Relaxed surfaces of Ti3O5 (C2/m)

Miller indices refer to the conventional cell with roughly a = 9.8 Å, b = 3.8 Å, c = 9.4 Å, beta = 91.9°. A slab's termination, or an adsorbate's site, needn't be the most stable one. Unless it was free, the lattice is the bulk crystal's, which may come from another functional.

A (001) slab with H added as an adsorbate (1 H, 40 O and 24 Ti atoms, net moment 1 μB), relaxed in r2SCAN+U with the first 20 atoms held:
65
Lattice="7.6128 0 0 0 9.8987 0 0 0 23.0172" pbc="T T F"
O 0.047 1.319 6.137
O 5.648 6.272 6.136
O 3.815 1.27 6.232
O 1.882 6.219 6.231
O 3.852 3.984 6.774
O 7.584 3.986 6.777
O 1.848 8.933 6.771
O 5.726 8.937 6.779
Ti 1.912 4.518 6.946
Ti 5.751 4.509 6.934
Ti 3.786 9.467 6.947
Ti 7.561 9.458 6.935
Ti 7.61 2.233 7.619
Ti 5.701 7.183 7.618
Ti 3.831 2.315 7.67
Ti 1.867 7.263 7.669
O 1.905 2.663 7.938
O 3.792 7.612 7.939
O 5.725 2.616 7.987
O 7.586 7.565 7.986
O 0.01 0.47 8.77
O 3.812 0.485 8.765
O 5.694 5.407 8.77
O 1.894 5.458 8.765
O 3.818 3.207 9.648
O 7.601 3.221 9.686
O 1.894 8.159 9.686
O 5.693 8.17 9.706
Ti 1.89 3.673 9.79
Ti 3.793 8.598 9.846
Ti 5.724 3.653 9.883
Ti 7.598 8.601 9.899
Ti 3.766 1.318 10.617
Ti 0.023 1.313 10.659
Ti 1.905 6.231 10.706
Ti 5.69 6.288 10.662
O 1.899 1.777 10.807
O 3.796 6.701 10.816
O 5.707 1.771 10.868
O 7.608 6.711 10.896
O 1.906 4.427 11.625
O 0.006 9.486 11.737
O 3.788 9.453 11.738
O 5.7 4.532 11.79
O 0 2.392 12.548
O 3.794 2.425 12.493
O 5.653 7.233 12.554
Ti 5.683 2.685 12.727
O 1.953 7.13 12.661
Ti 1.907 2.873 12.803
Ti 7.606 7.632 12.889
Ti 3.825 7.669 12.924
Ti 3.748 0.52 13.533
Ti 0.024 0.505 13.561
Ti 5.704 5.457 13.634
O 1.933 1.107 13.716
O 5.659 1.058 13.704
Ti 1.871 5.665 14.044
O 7.539 5.901 13.991
O 3.856 5.962 13.95
O 1.939 3.821 14.306
O 0.009 8.764 14.325
O 5.673 3.63 14.445
O 3.825 8.664 14.356
H 5.634 3.244 15.321

A (001) slab with H added as an adsorbate (1 H, 40 O and 24 Ti atoms, net moment 1 μB), relaxed in r2SCAN+U with the first 20 atoms held:
65
Lattice="7.6128 0 0 0 9.8987 0 0 0 23.0172" pbc="T T F"
O 0.047 1.319 6.137
O 5.648 6.272 6.136
O 3.815 1.27 6.232
O 1.882 6.219 6.231
O 3.852 3.984 6.774
O 7.584 3.986 6.777
O 1.848 8.933 6.771
O 5.726 8.937 6.779
Ti 1.912 4.518 6.946
Ti 5.751 4.509 6.934
Ti 3.786 9.467 6.947
Ti 7.561 9.458 6.935
Ti 7.61 2.233 7.619
Ti 5.701 7.183 7.618
Ti 3.831 2.315 7.67
Ti 1.867 7.263 7.669
O 1.905 2.663 7.938
O 3.792 7.612 7.939
O 5.725 2.616 7.987
O 7.586 7.565 7.986
O 0.018 0.464 8.767
O 3.798 0.483 8.758
O 1.894 5.436 8.773
O 5.69 5.406 8.759
O 0.002 3.2 9.709
O 3.808 3.197 9.667
O 1.894 8.144 9.667
O 5.693 8.179 9.694
Ti 1.896 3.66 9.845
Ti 3.797 8.602 9.842
Ti 5.728 3.648 9.885
Ti 7.59 8.586 9.874
Ti 3.796 1.303 10.634
Ti 5.686 6.27 10.638
Ti 0.012 1.293 10.672
Ti 1.908 6.24 10.666
O 1.898 1.74 10.813
O 3.792 6.706 10.81
O 7.611 6.704 10.844
O 5.714 1.742 10.869
O 1.903 4.466 11.732
O 5.691 4.55 11.746
O 0.009 9.415 11.761
O 3.794 9.431 11.751
O 3.768 2.299 12.495
O 5.7 7.281 12.53
O 0.05 2.272 12.561
O 1.907 7.235 12.579
Ti 5.69 2.654 12.783
Ti 7.604 7.605 12.84
Ti 1.92 2.619 12.852
Ti 3.81 7.676 12.899
Ti 3.837 0.444 13.594
Ti 7.596 0.445 13.571
Ti 1.921 5.378 13.561
Ti 5.702 5.435 13.566
O 3.85 5.915 13.748
O 7.57 5.919 13.749
O 5.67 0.937 13.836
O 1.943 0.955 13.787
O 1.907 3.688 14.293
O 7.596 8.624 14.284
O 3.779 8.561 14.393
O 5.756 3.658 14.471
H 5.806 3.345 15.375

A (001) slab with H added as an adsorbate (1 H, 40 O and 24 Ti atoms, net moment 1 μB), relaxed in r2SCAN+U with the first 20 atoms held:
65
Lattice="7.6128 0 0 0 9.8987 0 0 0 23.0172" pbc="T T F"
O 0.047 1.319 6.137
O 5.648 6.272 6.136
O 3.815 1.27 6.232
O 1.882 6.219 6.231
O 3.852 3.984 6.774
O 7.584 3.986 6.777
O 1.848 8.933 6.771
O 5.726 8.937 6.779
Ti 1.912 4.518 6.946
Ti 5.751 4.509 6.934
Ti 3.786 9.467 6.947
Ti 7.561 9.458 6.935
Ti 7.61 2.233 7.619
Ti 5.701 7.183 7.618
Ti 3.831 2.315 7.67
Ti 1.867 7.263 7.669
O 1.905 2.663 7.938
O 3.792 7.612 7.939
O 5.725 2.616 7.987
O 7.586 7.565 7.986
O 0.018 0.465 8.767
O 3.8 0.486 8.763
O 1.89 5.431 8.763
O 5.693 5.41 8.768
O 0.003 3.2 9.705
O 3.805 3.2 9.671
O 1.897 8.155 9.665
O 5.693 8.172 9.695
Ti 1.892 3.653 9.848
Ti 3.799 8.612 9.847
Ti 5.727 3.624 9.873
Ti 7.591 8.594 9.878
Ti 3.782 1.302 10.646
Ti 1.914 6.259 10.639
Ti 5.691 6.289 10.643
Ti 0.012 1.29 10.678
O 1.895 1.744 10.813
O 5.707 1.719 10.828
O 3.806 6.702 10.807
O 7.603 6.705 10.846
O 1.881 4.487 11.743
O 5.727 4.505 11.729
O 0.006 9.412 11.759
O 3.809 9.429 11.76
O 3.783 2.331 12.541
O 1.915 7.263 12.527
O 0.006 2.286 12.578
O 5.703 7.258 12.579
Ti 5.677 2.655 12.77
Ti 1.899 2.677 12.92
Ti 0.026 7.576 12.857
Ti 3.788 7.665 12.909
Ti 5.721 5.404 13.456
Ti 3.815 0.444 13.609
Ti 7.575 0.431 13.566
Ti 1.946 5.373 13.575
O 3.794 5.882 13.732
O 5.658 0.946 13.845
O 1.926 0.952 13.752
O 0.037 5.896 13.753
O 0.006 8.617 14.286
O 1.836 3.623 14.393
O 3.762 8.556 14.397
O 5.777 3.705 14.47
H 6.124 3.369 15.298

A (001) slab with H added as an adsorbate (1 H, 40 O and 24 Ti atoms, net moment 1 μB), relaxed in r2SCAN+U with the first 20 atoms held:
65
Lattice="7.6128 0 0 0 9.8987 0 0 0 23.0172" pbc="T T F"
O 0.047 1.319 6.137
O 5.648 6.272 6.136
O 3.815 1.27 6.232
O 1.882 6.219 6.231
O 3.852 3.984 6.774
O 7.584 3.986 6.777
O 1.848 8.933 6.771
O 5.726 8.937 6.779
Ti 1.912 4.518 6.946
Ti 5.751 4.509 6.934
Ti 3.786 9.467 6.947
Ti 7.561 9.458 6.935
Ti 7.61 2.233 7.619
Ti 5.701 7.183 7.618
Ti 3.831 2.315 7.67
Ti 1.867 7.263 7.669
O 1.905 2.663 7.938
O 3.792 7.612 7.939
O 5.725 2.616 7.987
O 7.586 7.565 7.986
O 0.023 0.463 8.773
O 3.787 0.486 8.766
O 1.892 5.434 8.77
O 5.669 5.415 8.752
O 0.014 3.192 9.7
O 3.808 3.194 9.666
O 1.89 8.138 9.669
O 5.688 8.176 9.7
Ti 1.907 3.654 9.848
Ti 3.794 8.604 9.844
Ti 5.745 3.647 9.86
Ti 7.586 8.584 9.877
Ti 3.83 1.311 10.646
Ti 5.675 6.267 10.639
Ti 0.012 1.291 10.677
Ti 1.901 6.236 10.662
O 5.731 1.746 10.843
O 3.783 6.701 10.811
O 7.598 6.694 10.844
O 1.907 1.753 10.854
O 1.904 4.453 11.732
O 5.674 4.522 11.734
O 0.007 9.404 11.767
O 3.778 9.43 11.753
O 3.819 2.292 12.544
O 5.684 7.265 12.534
O 0.018 2.27 12.598
O 1.89 7.223 12.569
Ti 5.722 2.699 12.821
Ti 7.584 7.575 12.839
Ti 1.941 2.581 12.87
Ti 3.794 7.658 12.899
Ti 1.901 5.36 13.532
Ti 3.892 0.41 13.595
Ti 7.596 0.413 13.585
Ti 5.676 5.392 13.584
O 3.827 5.9 13.748
O 7.558 5.886 13.741
O 1.948 0.936 13.765
O 5.686 0.932 13.87
O 1.927 3.669 14.284
O 7.589 8.597 14.288
O 3.71 8.555 14.393
O 5.673 3.661 14.557
H 5.589 3.331 15.453

A (001) slab (40 O and 24 Ti atoms), relaxed in r2SCAN+U with the first 20 atoms held:
64
Lattice="7.6128 0 0 0 9.8987 0 0 0 23.0172" pbc="T T F"
O 0.047 1.319 6.137
O 5.648 6.272 6.136
O 3.815 1.27 6.232
O 1.882 6.219 6.231
O 3.852 3.984 6.774
O 7.584 3.986 6.777
O 1.848 8.933 6.771
O 5.726 8.937 6.779
Ti 1.912 4.518 6.946
Ti 5.751 4.509 6.934
Ti 3.786 9.467 6.947
Ti 7.561 9.458 6.935
Ti 7.61 2.233 7.619
Ti 5.701 7.183 7.618
Ti 3.831 2.315 7.67
Ti 1.867 7.263 7.669
O 1.905 2.663 7.938
O 3.792 7.612 7.939
O 5.725 2.616 7.987
O 7.586 7.565 7.986
O 0.029 0.463 8.768
O 3.785 0.485 8.763
O 1.893 5.437 8.771
O 5.689 5.408 8.761
O 0.012 3.203 9.702
O 3.812 3.202 9.666
O 1.889 8.138 9.668
O 5.684 8.169 9.698
Ti 1.901 3.658 9.844
Ti 3.791 8.605 9.842
Ti 5.736 3.635 9.875
Ti 7.582 8.588 9.875
Ti 3.831 1.313 10.638
Ti 5.67 6.267 10.646
Ti 0.007 1.297 10.672
Ti 1.893 6.244 10.664
O 5.727 1.732 10.817
O 1.91 1.764 10.844
O 3.782 6.699 10.814
O 7.594 6.699 10.848
O 1.905 4.463 11.736
O 3.766 9.438 11.746
O 5.722 4.496 11.76
O 0.012 9.417 11.75
O 3.834 2.335 12.528
O 5.675 7.289 12.533
O 0.011 2.29 12.574
O 1.883 7.236 12.571
Ti 1.938 2.635 12.837
Ti 7.571 7.586 12.844
Ti 5.718 2.719 12.902
Ti 3.789 7.668 12.895
Ti 0.02 0.434 13.567
Ti 3.858 0.44 13.579
Ti 1.879 5.382 13.557
Ti 5.652 5.393 13.59
O 1.955 0.969 13.737
O 5.691 0.964 13.74
O 3.817 5.917 13.738
O 7.555 5.916 13.739
O 1.925 3.683 14.273
O 7.585 8.632 14.281
O 5.768 3.632 14.384
O 3.734 8.583 14.378
